Relaxed structures from a DFT study of these cases:
- a 2-atom Ag cluster on bare AlN(10-10)
- a single Ag adatom on bare AlN(10-10)
- a 3-atom Ag cluster on bare AlN(10-10)
- a 4-atom Ag cluster on bare AlN(10-10)

They can include metastable forms and reference structures, such as a clean host or a free molecule. Learned potentials proposed many of the starting structures, and made any amorphous part.

A slab (Ag4Al48N48), relaxed in r2SCAN+rVV10 with the first 48 atoms held:
100
Lattice="10.556 0 0 -4.6852 8.7729 0 0 0 27.4" pbc="T T F"
N 8.3 0.931 2
N 0.482 2.393 2
N 3.22 3.856 2
N 5.958 5.318 2
N -1.861 6.78 2
N 0.877 8.242 2
Al 1.306 0.851 2.201
Al 4.044 2.313 2.201
Al 6.782 3.775 2.201
Al -1.037 5.237 2.201
Al 1.701 6.699 2.201
Al 4.439 8.161 2.201
Al 6.656 0.716 2.763
N 3.024 0.928 2.84
Al -1.162 2.178 2.763
N 5.762 2.39 2.84
Al 1.576 3.64 2.763
N -2.057 3.853 2.84
Al 4.313 5.102 2.763
N 0.681 5.315 2.84
Al -3.505 6.564 2.763
N 3.419 6.777 2.84
Al -0.767 8.026 2.763
N -4.399 8.239 2.84
N 6.92 0.221 4.64
N -0.898 1.683 4.64
N 1.84 3.146 4.64
N 4.577 4.608 4.64
N -3.241 6.07 4.64
N -0.503 7.532 4.64
Al -0.01 0.019 4.68
Al 2.728 1.482 4.68
Al 5.466 2.944 4.68
Al -2.352 4.406 4.68
Al 0.386 5.868 4.68
Al 3.124 7.33 4.68
Al 5.277 0.003 5.512
N 1.644 0.218 5.535
Al 8.015 1.465 5.512
N 4.381 1.681 5.535
Al 0.197 2.927 5.512
N 7.119 3.143 5.535
Al 2.935 4.389 5.512
N -0.699 4.605 5.535
Al 5.672 5.852 5.512
N 2.039 6.067 5.535
Al -2.146 7.314 5.512
N 4.776 7.529 5.535
Al 1.374 0.743 7.344
N 8.293 0.951 7.323
Al 4.101 2.2 7.347
N 0.489 2.425 7.333
Al 6.836 3.667 7.339
N 3.214 3.875 7.323
Al -0.974 5.119 7.345
N 5.939 5.334 7.312
Al 1.759 6.578 7.346
N -1.875 6.795 7.317
Al 4.503 8.044 7.34
N 0.855 8.257 7.33
Al 6.639 0.742 8.167
N 3.016 0.953 8.242
Al -1.166 2.21 8.171
N 5.753 2.409 8.231
Al 1.584 3.687 8.221
N 8.481 3.862 8.217
Al 4.291 5.14 8.205
N 0.663 5.338 8.227
Al 7.02 6.598 8.173
N 3.402 6.808 8.203
Al -0.801 8.045 8.196
N -4.411 8.275 8.208
N 6.932 0.204 10.006
N -0.872 1.67 10.018
N 4.589 4.598 10.001
N 7.312 6.037 9.958
N -0.526 7.49 10.04
Al 2.727 1.439 10.104
Al 5.466 2.929 10.063
N 1.881 3.139 10.064
Al -2.324 4.391 10.057
Al 0.409 5.826 10.101
Al 3.143 7.282 10.063
Al -4.672 8.754 10.069
Al 5.235 0.047 10.661
Al 7.981 1.547 10.651
Al 0.16 3.049 10.673
Al -2.236 7.36 10.748
Al 5.628 5.943 10.793
N 4.772 7.537 10.838
N 1.645 0.179 10.886
N 4.414 1.616 10.886
N 7.138 3.107 10.897
Al 2.924 4.509 10.916
N -0.7 4.58 10.865
N 2.039 6.083 10.857
Ag 3.957 2.857 12.711
Ag 6.677 4.384 12.702
Ag 6.547 7.048 13.041
Ag 4.212 5.404 13.256

A slab (Ag4Al48N48), relaxed in r2SCAN+rVV10 with the first 48 atoms held:
100
Lattice="10.556 0 0 -4.6852 8.7729 0 0 0 27.4" pbc="T T F"
N 8.3 0.931 2
N 0.482 2.393 2
N 3.22 3.856 2
N 5.958 5.318 2
N -1.861 6.78 2
N 0.877 8.242 2
Al 1.306 0.851 2.201
Al 4.044 2.313 2.201
Al 6.782 3.775 2.201
Al -1.037 5.237 2.201
Al 1.701 6.699 2.201
Al 4.439 8.161 2.201
Al 6.656 0.716 2.763
N 3.024 0.928 2.84
Al -1.162 2.178 2.763
N 5.762 2.39 2.84
Al 1.576 3.64 2.763
N -2.057 3.853 2.84
Al 4.313 5.102 2.763
N 0.681 5.315 2.84
Al -3.505 6.564 2.763
N 3.419 6.777 2.84
Al -0.767 8.026 2.763
N -4.399 8.239 2.84
N 6.92 0.221 4.64
N -0.898 1.683 4.64
N 1.84 3.146 4.64
N 4.577 4.608 4.64
N -3.241 6.07 4.64
N -0.503 7.532 4.64
Al -0.01 0.019 4.68
Al 2.728 1.482 4.68
Al 5.466 2.944 4.68
Al -2.352 4.406 4.68
Al 0.386 5.868 4.68
Al 3.124 7.33 4.68
Al 5.277 0.003 5.512
N 1.644 0.218 5.535
Al 8.015 1.465 5.512
N 4.381 1.681 5.535
Al 0.197 2.927 5.512
N 7.119 3.143 5.535
Al 2.935 4.389 5.512
N -0.699 4.605 5.535
Al 5.672 5.852 5.512
N 2.039 6.067 5.535
Al -2.146 7.314 5.512
N 4.776 7.529 5.535
N 8.286 0.95 7.316
Al 4.103 2.194 7.341
N 0.461 2.405 7.327
Al 6.851 3.667 7.344
N 3.213 3.874 7.323
Al -0.981 5.125 7.346
N 5.967 5.348 7.332
Al 1.756 6.586 7.336
N -1.87 6.801 7.322
Al 4.503 8.051 7.341
N 0.861 8.257 7.305
Al 1.366 0.728 7.355
Al 6.622 0.748 8.171
N 3.008 0.963 8.219
Al 9.362 2.202 8.193
N 5.749 2.426 8.202
Al 1.559 3.659 8.171
Al 4.311 5.132 8.165
N 0.67 5.325 8.214
Al -3.496 6.608 8.219
N 3.416 6.789 8.202
Al -0.787 8.07 8.194
N 6.133 8.256 8.245
N -2.07 3.881 8.251
N 6.913 0.19 9.944
N 9.656 1.652 10.026
N 1.857 3.112 10.015
N 4.606 4.594 10.016
Al 3.112 7.299 10.025
N -0.488 7.523 9.972
Al 2.763 1.424 10.102
Al 5.486 2.897 10.052
Al 8.204 4.377 10.116
Al 0.403 5.859 10.052
N -3.212 6.075 10.076
Al -4.655 8.766 10.112
Al 2.883 4.492 10.634
Al 0.152 3.001 10.664
Al 5.622 5.971 10.674
Al 5.245 0.054 10.813
Al 7.955 1.498 10.756
N 2.057 6.037 10.836
N 1.656 0.207 10.877
N 4.416 1.665 10.858
N 7.116 3.108 10.882
N -0.674 4.567 10.89
Al -2.127 7.428 10.888
N 4.749 7.518 10.922
Ag -0.785 6.027 12.686
Ag 3.438 8.386 12.67
Ag 6.467 1.769 12.842
Ag 0.686 8.112 13.333

A slab (Ag4Al48N48), relaxed in r2SCAN+rVV10 with the first 48 atoms held:
100
Lattice="10.556 0 0 -4.6852 8.7729 0 0 0 27.4" pbc="T T F"
N 8.3 0.931 2
N 0.482 2.393 2
N 3.22 3.856 2
N 5.958 5.318 2
N -1.861 6.78 2
N 0.877 8.242 2
Al 1.306 0.851 2.201
Al 4.044 2.313 2.201
Al 6.782 3.775 2.201
Al -1.037 5.237 2.201
Al 1.701 6.699 2.201
Al 4.439 8.161 2.201
Al 6.656 0.716 2.763
N 3.024 0.928 2.84
Al -1.162 2.178 2.763
N 5.762 2.39 2.84
Al 1.576 3.64 2.763
N -2.057 3.853 2.84
Al 4.313 5.102 2.763
N 0.681 5.315 2.84
Al -3.505 6.564 2.763
N 3.419 6.777 2.84
Al -0.767 8.026 2.763
N -4.399 8.239 2.84
N 6.92 0.221 4.64
N -0.898 1.683 4.64
N 1.84 3.146 4.64
N 4.577 4.608 4.64
N -3.241 6.07 4.64
N -0.503 7.532 4.64
Al -0.01 0.019 4.68
Al 2.728 1.482 4.68
Al 5.466 2.944 4.68
Al -2.352 4.406 4.68
Al 0.386 5.868 4.68
Al 3.124 7.33 4.68
Al 5.277 0.003 5.512
N 1.644 0.218 5.535
Al 8.015 1.465 5.512
N 4.381 1.681 5.535
Al 0.197 2.927 5.512
N 7.119 3.143 5.535
Al 2.935 4.389 5.512
N -0.699 4.605 5.535
Al 5.672 5.852 5.512
N 2.039 6.067 5.535
Al -2.146 7.314 5.512
N 4.776 7.529 5.535
Al 1.366 0.746 7.338
N 8.295 0.951 7.314
Al 4.106 2.203 7.348
N 0.477 2.418 7.308
Al 6.833 3.658 7.347
N 3.207 3.87 7.321
Al -0.975 5.119 7.34
N 5.928 5.329 7.332
Al 1.769 6.585 7.346
N -1.873 6.797 7.322
Al 4.501 8.044 7.345
N 0.878 8.27 7.33
Al 6.662 0.756 8.198
N 3.014 0.944 8.229
Al -1.174 2.221 8.17
N 5.745 2.411 8.245
Al 1.554 3.679 8.198
N 8.477 3.882 8.21
Al 4.269 5.121 8.217
N 0.663 5.346 8.203
Al 7.027 6.584 8.168
N 3.409 6.804 8.225
Al -0.778 8.055 8.165
N -4.395 8.257 8.212
N -0.868 1.667 9.945
N 6.966 0.219 10.04
N 1.838 3.128 9.987
N 7.314 6.039 10.015
N -0.495 7.513 10.005
Al 5.857 8.763 10.05
Al 2.738 1.474 10.058
Al 5.5 2.92 10.11
Al -2.328 4.365 10.073
N 4.556 4.568 10.06
Al 0.415 5.826 10.062
Al 3.143 7.29 10.1
Al -2.197 7.392 10.643
Al 5.262 0.068 10.659
Al 5.591 5.952 10.663
Al 8.037 1.56 10.768
Al 0.144 3.007 10.788
N -0.695 4.608 10.842
N 1.66 0.185 10.893
N 4.41 1.62 10.893
N 7.151 3.119 10.886
Al 2.836 4.463 10.898
N 2.026 6.074 10.853
N 4.799 7.515 10.856
Ag 0.818 1.256 12.7
Ag 3.53 2.66 12.704
Ag -1.416 2.719 13.011
Ag 1.259 3.906 13.182

A slab (Ag4Al48N48), relaxed in r2SCAN+rVV10 with the first 48 atoms held:
100
Lattice="10.556 0 0 -4.6852 8.7729 0 0 0 27.4" pbc="T T F"
N 8.3 0.931 2
N 0.482 2.393 2
N 3.22 3.856 2
N 5.958 5.318 2
N -1.861 6.78 2
N 0.877 8.242 2
Al 1.306 0.851 2.201
Al 4.044 2.313 2.201
Al 6.782 3.775 2.201
Al -1.037 5.237 2.201
Al 1.701 6.699 2.201
Al 4.439 8.161 2.201
Al 6.656 0.716 2.763
N 3.024 0.928 2.84
Al -1.162 2.178 2.763
N 5.762 2.39 2.84
Al 1.576 3.64 2.763
N -2.057 3.853 2.84
Al 4.313 5.102 2.763
N 0.681 5.315 2.84
Al -3.505 6.564 2.763
N 3.419 6.777 2.84
Al -0.767 8.026 2.763
N -4.399 8.239 2.84
N 6.92 0.221 4.64
N -0.898 1.683 4.64
N 1.84 3.146 4.64
N 4.577 4.608 4.64
N -3.241 6.07 4.64
N -0.503 7.532 4.64
Al -0.01 0.019 4.68
Al 2.728 1.482 4.68
Al 5.466 2.944 4.68
Al -2.352 4.406 4.68
Al 0.386 5.868 4.68
Al 3.124 7.33 4.68
Al 5.277 0.003 5.512
N 1.644 0.218 5.535
Al 8.015 1.465 5.512
N 4.381 1.681 5.535
Al 0.197 2.927 5.512
N 7.119 3.143 5.535
Al 2.935 4.389 5.512
N -0.699 4.605 5.535
Al 5.672 5.852 5.512
N 2.039 6.067 5.535
Al -2.146 7.314 5.512
N 4.776 7.529 5.535
Al 1.367 0.736 7.334
N 8.288 0.951 7.327
Al 4.112 2.2 7.339
N 0.472 2.412 7.319
Al 6.844 3.663 7.349
N 3.211 3.877 7.326
Al -0.978 5.128 7.34
N 5.954 5.342 7.331
Al 1.76 6.586 7.348
N -1.87 6.797 7.316
Al 4.495 8.042 7.34
N 0.86 8.259 7.329
Al 6.632 0.746 8.186
N 3.014 0.949 8.193
Al -1.178 2.219 8.181
N 5.751 2.417 8.224
Al 1.551 3.676 8.178
N -2.064 3.884 8.224
Al 4.301 5.138 8.186
N 0.66 5.338 8.222
Al -3.502 6.601 8.206
N 3.403 6.8 8.224
Al -0.798 8.046 8.202
N 6.144 8.258 8.195
N 6.926 0.191 10.032
Al 2.776 1.465 10.019
N 9.663 1.656 10.002
N 1.86 3.126 9.996
N 4.598 4.586 10.033
N -3.206 6.068 10.034
N -0.519 7.503 10.025
Al 5.847 8.742 10.022
Al 5.489 2.907 10.105
Al 8.216 4.372 10.083
Al 0.407 5.839 10.077
Al 3.14 7.291 10.105
Al 5.203 0.094 10.677
Al 7.955 1.573 10.662
Al 2.877 4.498 10.663
Al 5.636 5.964 10.676
N 1.64 0.224 10.756
Al 0.191 2.942 10.778
N 4.387 1.652 10.851
N 7.138 3.124 10.867
N -0.657 4.53 10.878
N 2.043 6.039 10.866
N 4.795 7.508 10.853
Al -2.177 7.383 10.951
Ag 1.195 1.113 12.65
Ag -1.236 5.688 12.67
Ag -2.304 7.768 13.819
Ag 1.307 1.167 15.216

A slab (Ag4Al48N48), relaxed in r2SCAN+rVV10 with the first 48 atoms held:
100
Lattice="10.556 0 0 -4.6852 8.7729 0 0 0 27.4" pbc="T T F"
N 8.3 0.931 2
N 0.482 2.393 2
N 3.22 3.856 2
N 5.958 5.318 2
N -1.861 6.78 2
N 0.877 8.242 2
Al 1.306 0.851 2.201
Al 4.044 2.313 2.201
Al 6.782 3.775 2.201
Al -1.037 5.237 2.201
Al 1.701 6.699 2.201
Al 4.439 8.161 2.201
Al 6.656 0.716 2.763
N 3.024 0.928 2.84
Al -1.162 2.178 2.763
N 5.762 2.39 2.84
Al 1.576 3.64 2.763
N -2.057 3.853 2.84
Al 4.313 5.102 2.763
N 0.681 5.315 2.84
Al -3.505 6.564 2.763
N 3.419 6.777 2.84
Al -0.767 8.026 2.763
N -4.399 8.239 2.84
N 6.92 0.221 4.64
N -0.898 1.683 4.64
N 1.84 3.146 4.64
N 4.577 4.608 4.64
N -3.241 6.07 4.64
N -0.503 7.532 4.64
Al -0.01 0.019 4.68
Al 2.728 1.482 4.68
Al 5.466 2.944 4.68
Al -2.352 4.406 4.68
Al 0.386 5.868 4.68
Al 3.124 7.33 4.68
Al 5.277 0.003 5.512
N 1.644 0.218 5.535
Al 8.015 1.465 5.512
N 4.381 1.681 5.535
Al 0.197 2.927 5.512
N 7.119 3.143 5.535
Al 2.935 4.389 5.512
N -0.699 4.605 5.535
Al 5.672 5.852 5.512
N 2.039 6.067 5.535
Al -2.146 7.314 5.512
N 4.776 7.529 5.535
Al 1.364 0.736 7.346
N 8.286 0.946 7.314
Al 4.106 2.193 7.346
N 0.466 2.41 7.324
Al 6.841 3.655 7.339
N 3.206 3.873 7.327
Al -0.969 5.126 7.335
N 5.949 5.336 7.323
Al 1.766 6.589 7.35
N -1.864 6.803 7.324
Al 4.494 8.049 7.342
N 0.872 8.265 7.332
Al 6.653 0.758 8.212
N 3.006 0.953 8.222
Al 9.361 2.197 8.19
N 5.747 2.416 8.209
Al 1.553 3.665 8.182
N -2.06 3.878 8.19
Al 4.296 5.134 8.179
N 0.668 5.338 8.229
Al -3.52 6.604 8.169
N 3.412 6.802 8.232
Al -0.78 8.066 8.189
N 6.136 8.258 8.218
N 6.949 0.215 10.031
N 9.644 1.653 9.995
N 1.842 3.119 10.031
Al 8.204 4.357 10.014
N 4.585 4.578 10.013
N -3.21 6.053 9.996
N -0.487 7.51 10.042
Al 2.75 1.443 10.1
Al 5.489 2.898 10.077
Al 0.425 5.852 10.085
Al 3.133 7.306 10.096
Al -4.679 8.768 10.073
Al 5.24 0.123 10.684
Al 0.133 2.973 10.679
Al 2.876 4.496 10.663
Al 5.655 5.902 10.68
Al -2.207 7.429 10.693
N 7.123 3.158 10.809
N -0.682 4.569 10.831
N 1.641 0.201 10.86
Al 7.972 1.562 10.929
N 4.393 1.661 10.856
N 2.057 6.044 10.876
N 4.816 7.463 10.888
Ag 4.255 8.722 12.694
Ag -1.495 4.756 12.827
Ag 8.076 2.288 13.519
Ag 7.639 4.581 14.964

A slab (Ag4Al48N48), relaxed in PBEsol with the first 48 atoms held:
100
Lattice="10.556 0 0 -4.6852 8.7729 0 0 0 27.4" pbc="T T F"
N 8.3 0.931 2
N 0.482 2.393 2
N 3.22 3.856 2
N 5.958 5.318 2
N -1.861 6.78 2
N 0.877 8.242 2
Al 1.306 0.851 2.201
Al 4.044 2.313 2.201
Al 6.782 3.775 2.201
Al -1.037 5.237 2.201
Al 1.701 6.699 2.201
Al 4.439 8.161 2.201
Al 6.656 0.716 2.763
N 3.024 0.928 2.84
Al -1.162 2.178 2.763
N 5.762 2.39 2.84
Al 1.576 3.64 2.763
N -2.057 3.853 2.84
Al 4.313 5.102 2.763
N 0.681 5.315 2.84
Al -3.505 6.564 2.763
N 3.419 6.777 2.84
Al -0.767 8.026 2.763
N -4.399 8.239 2.84
N 6.92 0.221 4.64
N -0.898 1.683 4.64
N 1.84 3.146 4.64
N 4.577 4.608 4.64
N -3.241 6.07 4.64
N -0.503 7.532 4.64
Al -0.01 0.019 4.68
Al 2.728 1.482 4.68
Al 5.466 2.944 4.68
Al -2.352 4.406 4.68
Al 0.386 5.868 4.68
Al 3.124 7.33 4.68
Al 5.277 0.003 5.512
N 1.644 0.218 5.535
Al 8.015 1.465 5.512
N 4.381 1.681 5.535
Al 0.197 2.927 5.512
N 7.119 3.143 5.535
Al 2.935 4.389 5.512
N -0.699 4.605 5.535
Al 5.672 5.852 5.512
N 2.039 6.067 5.535
Al -2.146 7.314 5.512
N 4.776 7.529 5.535
N 8.285 0.952 7.321
Al 4.103 2.195 7.346
N 0.458 2.405 7.332
Al 6.853 3.669 7.35
N 3.212 3.876 7.328
N 5.97 5.352 7.338
Al 1.757 6.584 7.345
N -1.87 6.804 7.327
Al 4.503 8.051 7.347
N 0.86 8.257 7.307
Al 1.363 0.726 7.362
Al -0.981 5.125 7.353
Al 6.619 0.749 8.176
N 3.005 0.966 8.229
Al 9.362 2.201 8.207
N 5.749 2.431 8.212
Al 1.559 3.657 8.183
Al 4.314 5.13 8.176
N 0.668 5.324 8.228
Al -3.493 6.608 8.237
N 3.418 6.79 8.215
Al -0.786 8.071 8.204
N -2.071 3.884 8.271
N 6.13 8.257 8.264
N 6.907 0.19 9.948
N 9.656 1.651 10.041
N 1.858 3.106 10.026
N 4.612 4.593 10.029
Al 3.11 7.299 10.041
N -0.487 7.528 9.982
Al 2.764 1.417 10.116
Al 5.489 2.891 10.067
Al 8.203 4.375 10.142
Al 0.402 5.86 10.07
N -3.21 6.078 10.098
Al -4.652 8.764 10.134
Al 2.885 4.49 10.645
Al 0.152 3.001 10.682
Al 5.619 5.977 10.694
Al 5.249 0.05 10.847
Al 7.953 1.491 10.773
N 1.654 0.212 10.918
N 4.412 1.669 10.89
N 7.112 3.11 10.924
N -0.677 4.572 10.933
N 2.056 6.038 10.866
Al -2.119 7.429 10.915
N 4.741 7.528 10.966
Ag 3.415 8.383 12.641
Ag -0.742 6.043 12.664
Ag 6.45 1.747 12.823
Ag 0.702 8.11 13.344

A slab (Ag4Al48N48), relaxed in rev-vdW-DF2 with the first 48 atoms held:
100
Lattice="10.556 0 0 -4.6852 8.7729 0 0 0 27.4" pbc="T T F"
N 8.3 0.931 2
N 0.482 2.393 2
N 3.22 3.856 2
N 5.958 5.318 2
N -1.861 6.78 2
N 0.877 8.242 2
Al 1.306 0.851 2.201
Al 4.044 2.313 2.201
Al 6.782 3.775 2.201
Al -1.037 5.237 2.201
Al 1.701 6.699 2.201
Al 4.439 8.161 2.201
Al 6.656 0.716 2.763
N 3.024 0.928 2.84
Al -1.162 2.178 2.763
N 5.762 2.39 2.84
Al 1.576 3.64 2.763
N -2.057 3.853 2.84
Al 4.313 5.102 2.763
N 0.681 5.315 2.84
Al -3.505 6.564 2.763
N 3.419 6.777 2.84
Al -0.767 8.026 2.763
N -4.399 8.239 2.84
N 6.92 0.221 4.64
N -0.898 1.683 4.64
N 1.84 3.146 4.64
N 4.577 4.608 4.64
N -3.241 6.07 4.64
N -0.503 7.532 4.64
Al -0.01 0.019 4.68
Al 2.728 1.482 4.68
Al 5.466 2.944 4.68
Al -2.352 4.406 4.68
Al 0.386 5.868 4.68
Al 3.124 7.33 4.68
Al 5.277 0.003 5.512
N 1.644 0.218 5.535
Al 8.015 1.465 5.512
N 4.381 1.681 5.535
Al 0.197 2.927 5.512
N 7.119 3.143 5.535
Al 2.935 4.389 5.512
N -0.699 4.605 5.535
Al 5.672 5.852 5.512
N 2.039 6.067 5.535
Al -2.146 7.314 5.512
N 4.776 7.529 5.535
N 8.285 0.952 7.328
N 0.46 2.407 7.338
N 3.211 3.876 7.333
N 5.965 5.349 7.342
N -1.87 6.804 7.334
N 0.861 8.259 7.316
Al 1.366 0.728 7.367
Al 4.103 2.193 7.353
Al 6.851 3.666 7.355
Al -0.98 5.125 7.359
Al 1.757 6.585 7.35
Al 4.504 8.05 7.353
Al 6.623 0.746 8.196
N 3.006 0.963 8.244
Al 9.363 2.201 8.217
N 5.748 2.427 8.225
Al 1.559 3.66 8.196
Al 4.31 5.131 8.189
N 0.668 5.328 8.242
Al -3.497 6.606 8.242
N 3.415 6.793 8.23
Al -0.784 8.068 8.221
N -2.071 3.884 8.275
N 6.133 8.259 8.271
N 6.911 0.191 9.98
N 1.857 3.108 10.044
N 4.608 4.591 10.045
N -0.488 7.526 10.011
Al 2.763 1.421 10.136
N 9.655 1.65 10.058
Al 5.488 2.892 10.083
Al 8.207 4.376 10.147
Al 0.403 5.858 10.091
N -3.209 6.075 10.105
Al 3.113 7.299 10.064
Al -4.653 8.763 10.145
Al 0.156 2.992 10.72
Al 2.887 4.484 10.688
Al 5.627 5.961 10.726
Al 7.956 1.494 10.808
Al 5.25 0.052 10.873
N 1.654 0.21 10.934
N 4.413 1.668 10.907
N 7.115 3.113 10.927
N -0.675 4.567 10.941
N 2.057 6.037 10.887
Al -2.127 7.424 10.937
N 4.752 7.517 10.97
Ag 3.478 8.401 12.734
Ag -0.813 6.019 12.753
Ag 6.481 1.789 12.913
Ag 0.691 8.112 13.396

A slab (Ag4Al48N48), relaxed in PBEsol with the first 48 atoms held:
100
Lattice="10.556 0 0 -4.6852 8.7729 0 0 0 27.4" pbc="T T F"
N 8.3 0.931 2
N 0.482 2.393 2
N 3.22 3.856 2
N 5.958 5.318 2
N -1.861 6.78 2
N 0.877 8.242 2
Al 1.306 0.851 2.201
Al 4.044 2.313 2.201
Al 6.782 3.775 2.201
Al -1.037 5.237 2.201
Al 1.701 6.699 2.201
Al 4.439 8.161 2.201
Al 6.656 0.716 2.763
N 3.024 0.928 2.84
Al -1.162 2.178 2.763
N 5.762 2.39 2.84
Al 1.576 3.64 2.763
N -2.057 3.853 2.84
Al 4.313 5.102 2.763
N 0.681 5.315 2.84
Al -3.505 6.564 2.763
N 3.419 6.777 2.84
Al -0.767 8.026 2.763
N -4.399 8.239 2.84
N 6.92 0.221 4.64
N -0.898 1.683 4.64
N 1.84 3.146 4.64
N 4.577 4.608 4.64
N -3.241 6.07 4.64
N -0.503 7.532 4.64
Al -0.01 0.019 4.68
Al 2.728 1.482 4.68
Al 5.466 2.944 4.68
Al -2.352 4.406 4.68
Al 0.386 5.868 4.68
Al 3.124 7.33 4.68
Al 5.277 0.003 5.512
N 1.644 0.218 5.535
Al 8.015 1.465 5.512
N 4.381 1.681 5.535
Al 0.197 2.927 5.512
N 7.119 3.143 5.535
Al 2.935 4.389 5.512
N -0.699 4.605 5.535
Al 5.672 5.852 5.512
N 2.039 6.067 5.535
Al -2.146 7.314 5.512
N 4.776 7.529 5.535
Al 1.367 0.735 7.34
N 8.287 0.952 7.331
Al 4.113 2.199 7.345
N 0.471 2.413 7.323
N 3.21 3.878 7.33
Al -0.978 5.127 7.346
N 5.954 5.343 7.335
N -1.871 6.798 7.32
Al 4.495 8.041 7.345
N 0.859 8.259 7.334
Al 6.845 3.662 7.355
Al 1.76 6.584 7.355
Al 6.633 0.744 8.197
N 3.014 0.95 8.206
Al -1.177 2.219 8.192
N 5.75 2.418 8.237
Al 1.55 3.676 8.191
N -2.064 3.887 8.24
Al 4.302 5.137 8.198
N 0.658 5.34 8.238
Al -3.501 6.599 8.217
N 3.402 6.801 8.237
Al -0.798 8.044 8.215
N -4.412 8.259 8.207
N 6.926 0.19 10.045
Al 2.782 1.467 10.035
N 9.662 1.654 10.012
N 1.862 3.126 10.01
N 4.6 4.585 10.045
N -3.202 6.071 10.048
N -0.524 7.501 10.043
Al 5.843 8.74 10.036
Al 5.491 2.905 10.119
Al 8.22 4.37 10.102
Al 0.407 5.835 10.1
Al 3.142 7.288 10.119
Al 5.202 0.094 10.693
Al 7.952 1.577 10.676
Al 2.876 4.503 10.677
Al 5.638 5.965 10.691
N 1.635 0.234 10.783
Al 0.2 2.924 10.812
N 4.386 1.657 10.885
N 7.134 3.131 10.901
N -0.654 4.521 10.918
N 2.04 6.047 10.901
N 4.793 7.512 10.886
Al -2.18 7.384 10.984
Ag 1.198 1.081 12.666
Ag -1.253 5.68 12.658
Ag -2.326 7.732 13.83
Ag 1.272 1.07 15.228

A slab (Ag4Al48N48), relaxed in rev-vdW-DF2 with the first 48 atoms held:
100
Lattice="10.556 0 0 -4.6852 8.7729 0 0 0 27.4" pbc="T T F"
N 8.3 0.931 2
N 0.482 2.393 2
N 3.22 3.856 2
N 5.958 5.318 2
N -1.861 6.78 2
N 0.877 8.242 2
Al 1.306 0.851 2.201
Al 4.044 2.313 2.201
Al 6.782 3.775 2.201
Al -1.037 5.237 2.201
Al 1.701 6.699 2.201
Al 4.439 8.161 2.201
Al 6.656 0.716 2.763
N 3.024 0.928 2.84
Al -1.162 2.178 2.763
N 5.762 2.39 2.84
Al 1.576 3.64 2.763
N -2.057 3.853 2.84
Al 4.313 5.102 2.763
N 0.681 5.315 2.84
Al -3.505 6.564 2.763
N 3.419 6.777 2.84
Al -0.767 8.026 2.763
N -4.399 8.239 2.84
N 6.92 0.221 4.64
N -0.898 1.683 4.64
N 1.84 3.146 4.64
N 4.577 4.608 4.64
N -3.241 6.07 4.64
N -0.503 7.532 4.64
Al -0.01 0.019 4.68
Al 2.728 1.482 4.68
Al 5.466 2.944 4.68
Al -2.352 4.406 4.68
Al 0.386 5.868 4.68
Al 3.124 7.33 4.68
Al 5.277 0.003 5.512
N 1.644 0.218 5.535
Al 8.015 1.465 5.512
N 4.381 1.681 5.535
Al 0.197 2.927 5.512
N 7.119 3.143 5.535
Al 2.935 4.389 5.512
N -0.699 4.605 5.535
Al 5.672 5.852 5.512
N 2.039 6.067 5.535
Al -2.146 7.314 5.512
N 4.776 7.529 5.535
Al 1.368 0.735 7.346
N 8.287 0.952 7.336
N 0.471 2.414 7.329
N 3.21 3.878 7.336
N 5.953 5.343 7.341
N -1.871 6.798 7.328
N 0.859 8.259 7.34
Al 4.113 2.198 7.352
Al 6.844 3.661 7.361
Al -0.978 5.126 7.352
Al 1.761 6.584 7.361
Al 4.496 8.04 7.353
Al 6.634 0.744 8.21
N 3.013 0.95 8.222
Al -1.177 2.217 8.204
Al 1.552 3.674 8.202
Al 4.302 5.136 8.21
N 0.659 5.34 8.249
Al -3.502 6.598 8.23
Al -0.796 8.043 8.228
N -4.411 8.26 8.222
N 5.75 2.418 8.25
N -2.065 3.886 8.251
N 3.403 6.802 8.25
N 9.664 1.655 10.029
N 1.86 3.124 10.027
N 6.927 0.19 10.063
Al 2.778 1.463 10.056
Al 5.491 2.904 10.139
Al 8.219 4.369 10.117
N 4.6 4.584 10.063
Al 0.408 5.835 10.114
N -3.203 6.069 10.068
Al 3.142 7.288 10.139
N -0.522 7.501 10.063
Al 5.848 8.74 10.058
Al 5.206 0.09 10.73
Al 7.959 1.569 10.715
Al 2.88 4.493 10.715
Al 5.639 5.959 10.728
N 1.637 0.229 10.818
Al 0.196 2.93 10.833
N 4.386 1.654 10.904
N 7.138 3.126 10.919
N -0.657 4.527 10.929
N 2.042 6.042 10.918
N 4.794 7.51 10.905
Al -2.176 7.377 11.007
Ag 1.178 1.122 12.721
Ag -1.245 5.666 12.731
Ag -2.317 7.75 13.907
Ag 1.252 1.152 15.318
